Relaxed structures from a DFT study of the (-112) twin boundary in β-Ga2O3

They can include metastable forms and reference structures, such as a clean host or a free molecule. Learned potentials proposed many of the starting structures, and made any amorphous part.

One form of the boundary (64 Ga and 96 O atoms), relaxed in r2SCAN:
160
Lattice="8.4086 0 0 -2.1091 5.9514 0 2.1177 1.9404 33.699" pbc="T T T"
O 1.023 3.019 0.04
O 3.036 1.015 0.114
Ga 5.197 4.867 0.06
O -1.148 5.041 0.093
Ga 6.345 1.899 1.042
Ga 2.152 4.061 1.052
O 1.239 0.905 2.014
Ga 3.29 1.093 2.043
O 7.485 2.935 2.047
O 5.466 4.927 1.982
O 3.21 3.023 2.137
O 5.218 1.04 2.207
Ga -1.021 4.859 2.179
O 1.045 5.038 2.202
Ga 0.144 1.915 3.137
Ga 4.371 4.038 3.144
O 3.414 0.915 4.134
Ga 5.473 1.1 4.129
O -0.744 4.878 4.115
O 1.267 2.915 4.19
Ga 1.183 4.853 4.247
O 3.256 5.046 4.239
O 7.407 1.063 4.278
O 5.412 3.018 4.259
Ga 2.314 1.902 5.311
Ga 6.572 4.023 5.325
O 1.581 4.857 6.121
O 5.616 0.883 6.244
Ga 7.672 1.02 6.172
Ga 3.513 4.813 6.248
O 3.477 2.907 6.333
O 5.39 5.054 6.29
O 1.172 0.98 6.431
O 7.487 2.946 6.499
Ga 4.552 1.871 7.41
Ga 1.001 5.004 7.787
O 3.24 0.863 8.254
O 7.711 1.068 8.331
Ga 1.299 1.099 8.362
Ga 7.393 3.034 8.38
O 3.302 4.885 8.435
O 1.172 3.086 8.451
O 5.525 2.858 8.614
O -0.7 4.956 8.584
Ga 4.597 5.873 9.386
Ga 2.437 3.702 9.633
O 1.243 0.974 10.325
O 5.606 0.917 10.54
Ga 5.465 2.848 10.538
O 7.502 3.055 10.453
O 1.307 4.835 10.626
O 5.589 4.865 10.612
Ga -0.668 5.033 10.618
O 3.551 2.879 10.747
Ga 0.272 2.001 11.5
Ga 2.375 5.943 11.639
O 7.427 5.008 12.519
O 7.528 1.032 12.584
Ga 3.267 2.872 12.645
O 5.358 3.042 12.566
O 3.37 0.948 12.709
O 1.336 2.856 12.75
Ga 5.49 5.056 12.687
O 3.44 4.884 12.769
Ga 6.48 2.06 13.687
Ga 0.133 5.846 13.707
O 5.249 4.977 14.63
O 5.338 1.03 14.707
Ga 1.077 2.852 14.677
O 3.154 3.04 14.66
O 1.185 0.923 14.801
O 1.24 4.853 14.833
Ga 3.318 5.048 14.813
O 7.566 2.936 14.869
Ga 4.266 2.05 15.793
Ga 6.351 5.841 15.811
O 0.963 3.035 16.749
O 3.046 4.969 16.731
O 3.137 1.014 16.81
Ga 7.306 2.861 16.796
Ga 1.111 5.03 16.903
O 5.28 6.878 16.889
O 5.371 2.923 16.968
O 7.455 4.857 16.95
Ga 2.066 2.051 17.888
Ga 4.152 5.842 17.906
O 0.852 4.956 18.83
Ga 5.099 2.843 18.886
O 7.177 3.039 18.866
O 7.233 6.969 18.898
O 5.263 4.852 19.039
Ga 7.34 5.04 19.023
O 3.079 6.862 18.993
O 3.168 2.915 19.069
Ga 8.284 2.046 19.992
Ga 1.937 5.832 20.012
O 4.977 3.008 20.93
O 7.081 5.036 20.949
Ga 2.927 2.836 21.012
O 5.047 6.944 20.99
O 3.059 4.85 21.134
Ga 5.151 5.02 21.054
O 0.889 6.859 21.115
O 0.99 2.884 21.18
Ga 6.042 1.949 22.06
Ga 8.146 5.891 22.199
O 4.866 5.013 22.952
Ga 9.086 2.858 23.081
O 2.828 3.027 23.087
O 7.11 3.057 23.073
O 0.915 4.837 23.247
Ga 2.952 5.044 23.161
O 2.811 6.975 23.159
O 7.174 6.917 23.375
Ga 5.98 4.19 24.066
Ga 3.821 2.019 24.313
O 9.118 2.935 25.115
O 2.892 5.033 25.085
O 7.245 4.806 25.248
O 5.116 3.007 25.264
Ga 1.024 4.858 25.319
Ga 7.118 6.793 25.337
O 0.707 6.823 25.368
O 5.177 7.029 25.445
Ga 7.416 2.887 25.912
Ga 3.866 6.02 26.289
O 0.93 4.946 27.2
O 7.245 6.912 27.268
O 3.028 2.837 27.409
O 4.94 4.985 27.366
Ga 4.905 3.079 27.451
Ga 0.746 6.872 27.527
O 2.802 7.009 27.455
O 6.836 3.035 27.578
Ga 1.845 3.869 28.374
Ga 6.103 5.99 28.388
O 3.005 4.874 29.44
O 1.01 6.829 29.421
O 5.161 2.845 29.46
Ga 7.234 3.039 29.452
O 7.15 4.977 29.509
O 9.161 3.014 29.584
Ga 2.944 6.791 29.57
O 5.004 6.976 29.565
Ga 4.046 3.854 30.555
Ga 8.273 5.977 30.562
O 7.372 2.854 31.497
Ga 9.438 3.032 31.52
O 3.199 6.852 31.492
O 5.208 4.869 31.562
O 2.951 2.965 31.717
O 0.933 4.957 31.652
Ga 5.127 6.799 31.656
O 7.178 6.987 31.685
Ga 6.265 3.83 32.647
Ga 2.072 5.993 32.657
O 9.565 2.851 33.606
Ga 3.22 3.024 33.639
O 5.381 6.877 33.586
O 7.394 4.872 33.659

One form of the boundary (64 Ga and 96 O atoms), relaxed in r2SCAN:
160
Lattice="8.4086 0 0 -2.1091 5.9514 0 1.9621 2.1521 33.7039" pbc="T T T"
O 1.023 3.018 0.035
O 3.036 1.018 0.121
Ga 5.198 4.869 0.06
O -1.149 5.039 0.096
Ga 6.347 1.897 1.045
Ga 2.152 4.06 1.043
O 1.238 0.903 2.016
Ga 3.296 1.103 2.046
O 7.488 2.93 2.049
O 5.461 4.933 1.986
O 3.207 3.031 2.139
O 5.225 1.033 2.209
Ga -1.026 4.857 2.181
O 1.048 5.04 2.194
Ga 0.139 1.903 3.143
Ga 4.356 4.057 3.153
O 3.416 0.929 4.124
Ga 5.48 1.09 4.144
O -0.742 4.863 4.111
O 1.265 2.911 4.185
O 5.395 3.008 4.242
Ga 1.207 4.85 4.201
O 7.416 1.084 4.317
O 3.248 5.057 4.254
Ga 2.351 1.958 5.289
Ga 6.539 4.004 5.3
O 1.543 4.835 6.087
Ga 7.679 1.024 6.222
O 5.591 0.916 6.26
O 3.476 2.953 6.344
O 5.388 5.074 6.271
O 1.291 0.871 6.418
Ga 3.478 4.866 6.386
O 7.517 2.978 6.487
Ga 0.385 5.451 7.243
Ga 4.538 1.915 7.45
O 3.184 0.924 8.257
O 7.735 1.124 8.321
Ga 7.441 3.11 8.4
O 3.403 4.993 8.392
O 1.081 3.102 8.478
Ga 1.29 1.272 8.608
O 5.552 2.903 8.599
O -0.813 5.04 8.577
Ga 4.599 5.978 9.417
Ga 2.303 3.985 9.498
O 1.183 1.017 10.459
O 5.539 1.013 10.523
Ga 5.353 2.954 10.504
O 7.454 3.132 10.469
O 1.224 4.971 10.646
O 5.558 4.953 10.636
O 3.426 3.086 10.657
Ga -0.718 5.078 10.674
Ga 0.194 2.106 11.558
Ga 2.314 6.057 11.651
O 5.261 3.128 12.541
O 7.443 1.122 12.606
Ga 3.173 3 12.58
O 7.36 5.066 12.571
O 3.286 1.074 12.688
Ga 5.423 5.143 12.708
O 1.258 2.987 12.765
O 3.37 4.994 12.774
Ga 6.386 2.165 13.69
Ga 0.07 5.963 13.714
O 5.175 5.065 14.641
O 5.252 1.129 14.708
Ga 1.008 2.965 14.69
O 3.074 3.149 14.654
O 1.107 1.033 14.799
O 1.168 4.969 14.843
Ga 3.243 5.144 14.823
O 7.487 3.032 14.868
Ga 4.179 2.158 15.789
Ga 6.278 5.946 15.81
O 2.971 5.076 16.741
O 3.056 1.124 16.815
Ga 7.224 2.963 16.791
O 0.884 3.143 16.752
Ga 1.037 5.141 16.913
O 5.206 6.979 16.889
O 5.29 3.027 16.963
O 7.378 4.961 16.952
Ga 1.984 2.158 17.894
Ga 4.083 5.945 17.915
O 0.775 5.072 18.836
Ga 5.019 2.959 18.881
O 7.094 3.135 18.861
O 7.154 7.071 18.905
O 5.187 4.955 19.05
Ga 7.253 5.139 19.014
O 3.009 6.974 18.996
O 3.087 3.038 19.063
Ga 8.191 2.14 19.99
Ga 1.875 5.939 20.014
O 4.892 3.109 20.93
O 7.004 5.116 20.939
Ga 2.839 2.96 20.996
O 4.976 7.029 21.016
O 0.902 3.037 21.133
Ga 5.089 5.103 21.124
O 0.818 6.982 21.098
O 3 4.976 21.163
Ga 5.948 2.047 22.053
Ga 8.068 5.997 22.146
Ga 8.98 3.026 23.03
O 4.836 5.018 23.047
O 7.037 3.132 23.058
O 2.703 3.151 23.068
O 0.808 4.972 23.235
Ga 2.908 5.149 23.2
O 2.723 7.091 23.181
O 7.079 7.087 23.245
Ga 5.959 4.119 24.206
Ga 3.663 2.126 24.287
O 9.074 3.064 25.126
O 2.71 5.2 25.105
Ga 6.972 6.832 25.096
O 7.18 5.002 25.226
O 4.858 3.11 25.312
Ga 0.82 4.993 25.304
O 0.526 6.98 25.383
O 5.077 7.179 25.447
Ga 3.723 6.189 26.254
Ga 7.876 2.652 26.461
O 0.745 5.125 27.217
Ga 4.784 3.238 27.318
O 6.971 7.232 27.286
O 2.873 3.03 27.433
O 4.786 5.15 27.36
O 2.67 7.187 27.444
Ga 0.582 7.08 27.482
O 6.719 3.269 27.617
Ga 1.723 4.099 28.404
Ga 5.91 6.145 28.415
O 5.014 3.046 29.45
O 0.845 7.02 29.387
Ga 7.055 3.254 29.503
O 2.867 5.096 29.462
O 6.997 5.193 29.519
O 9.003 3.24 29.593
Ga 2.782 7.014 29.56
O 4.846 7.174 29.58
Ga 3.906 4.046 30.551
Ga 8.123 6.201 30.561
O 7.214 3.064 31.51
Ga 9.288 3.246 31.523
O 3.036 7.071 31.495
O 5.055 5.072 31.565
O 2.801 3.17 31.718
O 0.773 5.173 31.655
Ga 4.966 7.001 31.658
O 7.024 7.201 31.688
Ga 6.109 4.044 32.661
Ga 1.915 6.206 32.659
O 9.411 3.064 33.608
Ga 3.064 3.235 33.644
O 5.226 7.086 33.583
O 7.239 5.085 33.669

One form of the boundary (60 Ga and 90 O atoms), relaxed in r2SCAN:
150
Lattice="8.4086 0 0 -2.1091 5.9514 0 0.5082 1.8297 31.5808" pbc="T T T"
Ga 5.254 4.047 0.017
O 4.347 0.91 0.955
Ga 6.412 1.083 0.962
O 2.175 2.932 1.008
O 0.161 4.92 0.958
O -0.07 1.024 1.141
O 6.327 3.012 1.092
Ga 2.096 4.865 1.124
O 4.152 5.049 1.141
Ga 3.245 1.901 2.085
Ga -0.961 4.051 2.124
O 2.368 4.915 3.048
O 6.554 0.914 3.071
Ga 0.188 1.058 3.06
O 4.379 2.948 3.083
O 2.113 1.016 3.23
O 0.099 3.001 3.209
Ga 4.309 4.869 3.24
O 6.336 5.042 3.238
Ga 5.476 1.96 4.16
Ga 1.25 4.042 4.206
Ga 2.355 1.081 5.131
O 0.328 0.886 5.193
O 4.295 1.042 5.217
O 4.583 4.846 5.184
O 2.304 3 5.298
O 6.566 2.952 5.275
O 0.123 5.023 5.34
Ga 6.471 4.872 5.512
Ga 7.678 1.936 6.305
Ga 3.479 3.983 6.365
Ga 4.541 0.997 7.069
O 2.542 0.906 7.225
O 6.475 0.896 7.242
O 2.309 5.047 7.304
O 0.396 2.896 7.385
Ga 0.397 4.83 7.366
O 6.872 4.929 7.436
O 4.417 2.872 7.509
Ga 1.548 1.905 8.405
Ga 6.563 0.659 9.031
O 4.714 0.929 9.371
O 0.163 0.994 9.408
Ga 4.51 2.918 9.389
Ga 6.794 4.838 9.384
O 0.293 4.915 9.368
O 6.558 2.868 9.511
O 2.588 2.791 9.641
O 4.79 4.869 9.635
Ga 1.539 5.754 10.42
Ga 7.852 2.232 10.663
O 6.695 0.981 11.481
O 4.491 2.98 11.505
O 6.641 4.857 11.455
O 2.583 0.839 11.569
Ga 2.502 2.783 11.563
O 2.63 4.833 11.649
Ga 4.732 4.964 11.669
O 0.592 2.95 11.792
Ga 5.621 1.985 12.615
Ga -0.648 5.756 12.586
O 2.365 2.988 13.61
O 4.429 4.933 13.568
O 0.39 0.861 13.678
O 4.505 0.969 13.656
Ga 0.301 2.801 13.695
Ga 2.484 4.993 13.719
O 6.757 2.833 13.797
O 0.428 4.811 13.804
Ga 5.565 5.798 14.716
Ga 3.45 2 14.756
Ga 6.49 2.787 15.728
O 0.157 2.976 15.708
O 2.241 4.92 15.661
O 2.304 0.97 15.758
O 4.503 6.811 15.822
O 4.567 2.861 15.919
O 6.651 4.805 15.873
Ga 0.318 4.994 15.853
Ga 3.357 5.782 16.825
Ga 1.243 1.983 16.864
O 6.38 2.97 17.776
O 0.051 4.948 17.784
Ga 4.324 2.788 17.861
Ga 6.507 4.98 17.886
O 2.303 6.812 17.924
O 6.417 6.92 17.903
O 2.379 2.848 18.012
O 4.443 4.793 17.971
Ga 7.455 2.026 18.995
Ga 1.186 5.797 18.966
O 6.216 4.831 19.788
Ga 2.076 2.817 19.912
O 4.177 2.948 19.931
Ga 4.306 4.998 20.018
O 4.225 6.942 20.011
O 0.167 2.924 20.126
O 2.317 4.801 20.076
O 0.113 6.8 20.1
Ga -1.044 5.549 20.918
Ga 5.269 2.027 21.161
O 2.018 2.912 21.946
O 4.22 4.991 21.94
O 0.25 4.913 22.069
Ga 0.013 2.943 22.196
O 6.515 2.866 22.213
Ga 2.298 4.863 22.191
O 6.645 6.787 22.173
O 2.094 6.852 22.209
Ga 0.245 7.123 22.55
Ga 5.259 5.877 23.176
O -0.065 2.852 24.145
O 2.391 4.909 24.072
Ga 6.411 2.951 24.215
O 6.412 4.885 24.196
O 4.499 2.734 24.277
O 0.333 6.885 24.338
O 4.266 6.875 24.355
Ga 2.267 6.784 24.512
Ga 3.329 3.798 25.216
Ga -0.87 5.845 25.276
Ga 0.337 2.909 26.068
O 6.685 2.758 26.241
O 0.242 4.829 26.306
O 4.504 4.781 26.283
O 2.225 2.935 26.397
O 2.513 6.739 26.363
Ga 4.452 6.7 26.45
O 6.48 6.895 26.388
Ga 5.557 3.739 27.375
Ga 1.332 5.821 27.421
O 0.472 2.739 28.343
Ga 2.499 2.912 28.341
O 6.709 4.78 28.372
O 4.695 6.765 28.351
O 4.439 2.866 28.533
O 2.428 4.833 28.498
Ga 6.619 6.723 28.521
O 0.253 6.867 28.51
Ga 7.769 3.73 29.456
Ga 3.563 5.88 29.495
O 2.655 2.732 30.439
O 6.878 6.757 30.439
Ga 4.712 2.916 30.457
O 0.48 4.769 30.489
O 6.647 2.861 30.623
O 4.633 4.849 30.573
Ga 0.396 6.698 30.619
O 2.461 6.871 30.626
Ga 1.553 3.734 31.564

One form of the boundary (56 Ga and 84 O atoms), relaxed in r2SCAN:
140
Lattice="8.4086 0 0 -2.1091 5.9514 0 -1.8446 1.8207 29.6237" pbc="T T T"
O 1.023 3.021 0.039
O 3.037 1.024 0.107
Ga 5.196 4.865 0.064
O -1.153 5.044 0.102
Ga 6.351 1.895 1.035
Ga 2.148 4.057 1.062
O 1.241 0.911 2.021
Ga 3.306 1.092 2.023
O -0.927 2.933 2.044
O 5.458 4.933 1.992
O 3.22 3.026 2.14
O 5.239 1.006 2.191
Ga -1.023 4.862 2.181
O 1.042 5.049 2.196
Ga 0.138 1.914 3.143
Ga 4.357 4.06 3.161
O 3.437 0.937 4.092
Ga 5.501 1.079 4.112
O -0.754 4.842 4.109
O 1.266 2.972 4.15
O 5.386 2.992 4.243
O 7.416 1.063 4.29
Ga 1.169 4.887 4.265
O 3.222 5.025 4.295
Ga 2.4 2.029 5.192
Ga 6.563 3.95 5.306
O 5.604 0.905 6.192
O 1.241 0.951 6.163
Ga 7.693 0.982 6.224
O 1.426 4.96 6.209
O 5.398 5.025 6.251
O 3.471 2.939 6.372
Ga 3.457 4.872 6.355
O -0.87 2.915 6.484
Ga 0.092 5.786 7.162
Ga 4.703 1.985 7.382
O 3.426 0.849 8.32
O 7.731 0.967 8.255
O 3.423 4.928 8.342
Ga -0.691 2.86 8.402
O 1.326 2.917 8.611
O 5.704 2.868 8.613
O -0.385 4.798 8.632
Ga 1.714 4.68 8.953
Ga 4.689 5.83 9.372
Ga 2.45 1.855 9.564
O 5.64 0.843 10.536
Ga 5.497 2.797 10.504
O -0.859 2.994 10.52
O 1.278 0.898 10.592
O 5.646 4.817 10.645
O 3.56 2.784 10.7
O 1.261 4.949 10.705
Ga -0.718 4.956 10.705
Ga 0.238 1.99 11.647
Ga 2.471 5.884 11.718
Ga 3.304 2.807 12.638
O 5.373 2.975 12.586
O -0.966 4.902 12.624
O 7.514 0.961 12.67
O 3.434 0.892 12.782
O 1.375 2.839 12.814
O 3.489 4.797 12.816
Ga 5.52 4.979 12.769
Ga 6.47 2.014 13.763
Ga 0.177 5.786 13.759
Ga 1.112 2.799 14.731
O 3.18 2.98 14.724
O 5.272 4.895 14.702
O 5.359 0.959 14.783
O -0.904 6.813 14.841
O -0.817 2.877 14.922
O 1.275 4.792 14.899
Ga 3.343 4.973 14.892
Ga 4.278 1.986 15.865
Ga -2.015 5.759 15.861
O 0.965 2.975 16.807
O 3.08 4.934 16.809
O 1.021 6.88 16.841
Ga -1.065 2.793 16.854
O 5.421 2.87 16.999
O -0.918 4.797 17.037
Ga 1.151 4.965 16.986
O -3.059 6.811 16.953
Ga 1.984 1.888 17.906
Ga 4.217 5.782 17.977
O 3.194 2.823 18.919
Ga 5.172 2.816 18.918
O 0.895 4.988 18.924
O -1.191 2.955 18.979
O 3.177 6.874 19.031
O 5.314 4.778 19.104
Ga -1.042 4.975 19.12
O -1.185 6.929 19.088
Ga 2.005 5.917 20.06
Ga -0.234 1.942 20.252
Ga 2.741 3.092 20.671
O 4.84 2.974 20.991
O -1.249 4.904 21.01
O 3.129 4.855 21.013
Ga 5.146 4.912 21.221
O 1.032 2.844 21.281
O 1.029 6.923 21.304
O -3.276 6.805 21.369
Ga -0.249 5.787 22.241
Ga 4.363 1.986 22.462
O 5.325 4.857 23.14
Ga 0.998 2.9 23.269
O 0.984 4.833 23.252
O -0.943 2.747 23.373
O 3.029 2.813 23.415
Ga -3.238 6.79 23.4
O -1.149 6.867 23.431
O 3.214 6.821 23.461
Ga -2.108 3.822 24.318
Ga 2.055 5.743 24.432
O 1.233 2.747 25.328
O -2.961 6.709 25.334
Ga 3.286 2.885 25.358
O -0.931 4.78 25.381
O 5.209 2.93 25.515
O 3.189 4.8 25.473
Ga -1.046 6.693 25.512
O 1.018 6.835 25.532
Ga 0.098 3.712 26.463
Ga 4.317 5.858 26.481
O 3.413 2.723 27.427
Ga 5.477 2.91 27.443
O -0.784 6.766 27.433
O 1.234 4.746 27.484
O -1.004 2.839 27.632
O 5.382 4.839 27.58
Ga 1.148 6.68 27.6
O 3.214 6.861 27.603
Ga 2.307 3.715 28.562
Ga -1.896 5.877 28.589
O 5.608 2.728 29.522
O 1.418 6.748 29.516
Ga -0.741 2.907 29.56
O 3.432 4.751 29.584
